Relaxed structures: R-3m NiCl2(0001) on R-3m Ba3Nb2O8(0001)

3 cells of NiCl2(0001) on 1 of Ba3Nb2O8(0001), with [10-10] along [1-210]; the film is strained by +0.6% and +0.6% in the plane and −0.7% along its normal. The learned potential PET-MAD placed the film on the substrate, for up to three pairs of terminations. DFT then relaxed up to 6 Å on each side of the interface, with the rest of the substrate held and the rest of the film rigid, and the same atoms of each slab alone.

The interface (9 Ba, 24 Cl, 6 Nb, 12 Ni and 24 O atoms), relaxed in r2SCAN+rVV10:
75
Lattice="6.0061 0 0 -3.003 5.2014 0 0 0 56" pbc="T T F"
Ba 3 5.2 6.88
O 2.592 0.048 7.458
O 4.671 2.223 7.472
O 1.748 2.94 7.482
Nb 3.003 1.732 8.092
O -2.994 5.19 9.315
Ba -0.007 3.478 9.531
O 3.01 1.703 9.939
Nb 0 0 11.161
O 0 1.741 11.776
O -1.495 4.331 11.776
O 1.495 4.331 11.776
Ba 3.003 1.734 12.472
Ba 0 3.468 13.867
O 1.508 0.871 14.563
O 4.498 0.871 14.563
O 3.003 3.46 14.563
Nb 0 0 15.188
O 0 3.468 16.428
Ba 3.003 1.734 16.728
O 0 0 17.028
Nb 0 3.468 18.267
O 3.003 0.007 18.892
O 1.508 2.597 18.892
O 4.498 2.597 18.892
Ba 0 0 19.589
Ba 3.003 1.734 20.983
O 0 1.726 21.68
O -1.508 4.338 21.68
O 1.508 4.338 21.68
Nb 0.003 3.465 22.293
O 2.752 1.587 23.543
Ba 0.104 0.127 23.916
O -0.063 3.329 24.132
Nb 2.994 1.762 25.37
O 4.284 0.573 25.945
O 3.444 3.475 25.899
O 1.396 1.29 26.157
Ba 0.005 3.527 26.571
Cl 2.077 0.051 29.502
Cl -0.926 1.785 29.501
Cl 2.077 3.519 29.498
Ni 4.076 0.046 30.822
Ni 1.076 1.79 30.821
Ni -1.922 3.519 30.824
Cl 0.074 0.052 32.127
Cl 3.079 1.785 32.13
Cl 0.077 3.517 32.138
Cl 4.08 0.051 35.197
Cl 1.077 1.785 35.197
Cl -1.926 3.519 35.197
Ni 0.076 0.051 36.507
Ni 3.079 1.785 36.507
Ni 0.076 3.519 36.507
Cl 2.078 0.051 37.817
Cl -0.925 1.785 37.817
Cl 2.078 3.519 37.817
Cl 0.076 0.051 40.856
Cl 3.079 1.785 40.856
Cl 0.076 3.519 40.856
Ni 2.078 0.051 42.166
Ni -0.925 1.785 42.166
Ni 2.078 3.519 42.166
Cl 4.08 0.051 43.476
Cl 1.077 1.785 43.476
Cl -1.926 3.519 43.476
Cl 2.078 0.051 46.515
Cl -0.925 1.785 46.515
Cl 2.078 3.519 46.515
Ni 4.08 0.051 47.825
Ni 1.077 1.785 47.825
Ni -1.926 3.519 47.825
Cl 0.076 0.051 49.135
Cl 3.079 1.785 49.135
Cl 0.076 3.519 49.135

The strained slab of R-3m NiCl2(0001) alone (24 Cl and 12 Ni atoms), relaxed in r2SCAN+rVV10:
36
Lattice="6.0061 0 0 -3.003 5.2014 0 0 0 33.6" pbc="T T F"
Cl 2.079 0.051 7.002
Cl -0.924 1.785 7.002
Cl 2.079 3.519 7.002
Ni 4.081 0.051 8.312
Ni 1.078 1.785 8.312
Ni -1.925 3.519 8.312
Cl 0.077 0.051 9.621
Cl 3.08 1.785 9.621
Cl 0.077 3.519 9.621
Cl 4.081 0.051 12.661
Cl 1.078 1.785 12.661
Cl -1.925 3.519 12.661
Ni 0.077 0.051 13.97
Ni 3.08 1.785 13.97
Ni 0.077 3.519 13.97
Cl 2.079 0.051 15.28
Cl -0.924 1.785 15.28
Cl 2.079 3.519 15.28
Cl 0.077 0.051 18.32
Cl 3.08 1.785 18.32
Cl 0.077 3.519 18.32
Ni 2.079 0.051 19.63
Ni -0.924 1.785 19.63
Ni 2.079 3.519 19.63
Cl 4.081 0.051 20.939
Cl 1.078 1.785 20.939
Cl -1.925 3.519 20.939
Cl 2.079 0.051 23.979
Cl -0.924 1.785 23.979
Cl 2.079 3.519 23.979
Ni 4.081 0.051 25.288
Ni 1.078 1.785 25.288
Ni -1.925 3.519 25.288
Cl 0.077 0.051 26.598
Cl 3.08 1.785 26.598
Cl 0.077 3.519 26.598
